Crystal record: SrMg2P2 (I4/mmm)

This crystal was modelled from SrBe2P2 (I4/mmm; itself a constructed crystal) by replacing Be by Mg.

Structure relaxed by HSE06 in the program VASP. Also run on that structure: PBEsol+SOC (GPAW). Relaxed separately: r2SCAN (VASP) and the machine-learned potential MACE-MPA-0.

Computing times, on virtual CPUs of a shared AMD EPYC server
Method | k-points | One run
HSE06 (VASP) | 4×4×4 | not given
r2SCAN (VASP) | 7×7×7 | not given
PBEsol+SOC (GPAW) | 7×7×7 | 4.4 min on 2 CPUs
SCAN (VASP) | 7×7×7 | not given
HSE03 (VASP) | 4×4×4 | not given
MACE-MPA-0 | n/a | under 1 s on 1 CPU
One run is the wall time to compute the 5-atom cell from scratch, at fixed geometry with those k-points, plus any analysis of its bands, orbitals and charges, which differs between methods. Semilocal runs correct the energies, forces and stresses of HSE06 (VASP) and HSE03 (VASP) for a coarse k-mesh, and a single run's time leaves them out.

The formation energy's elemental references include orthorhombic P. The HSE06 k-mesh is coarse, which can put its gap about 0.05 eV off.

{"space_group": "I4/mmm (No. 139)", "abc_angstrom": [4.147, 4.147, 13.104], "angles": [90, 90, 90], "sites": [["Mg", "4d", 0, 0.5, 0.25], ["P", "4e", 0, 0, 0.3656], ["Sr", "2a", 0, 0, 0]]}

At 0 K, HSE06 finds no imaginary vibration at the zone centre, though r2SCAN finds a vibration that is very soft or unstable.

Property | HSE06 | r2SCAN | PBEsol+SOC | MACE-MPA-0
Band gap (eV) | 1.24 | 1.03 | 0.59 | n/a
Formation energy (eV/atom) | −0.941 | −1.012 | n/a | −0.825
Volume per atom (Å³) | 22.53 | 22.63 | n/a | 22.64
Harmonic-mean electron mass (m_e) | n/a | 0.296 | n/a | n/a
Harmonic-mean hole mass (m_e) | n/a | 0.50 | n/a | n/a
Highest TO phonon at Γ (cm⁻¹) | 363 | 362 | n/a | 316

In HSE06 the gap is indirect.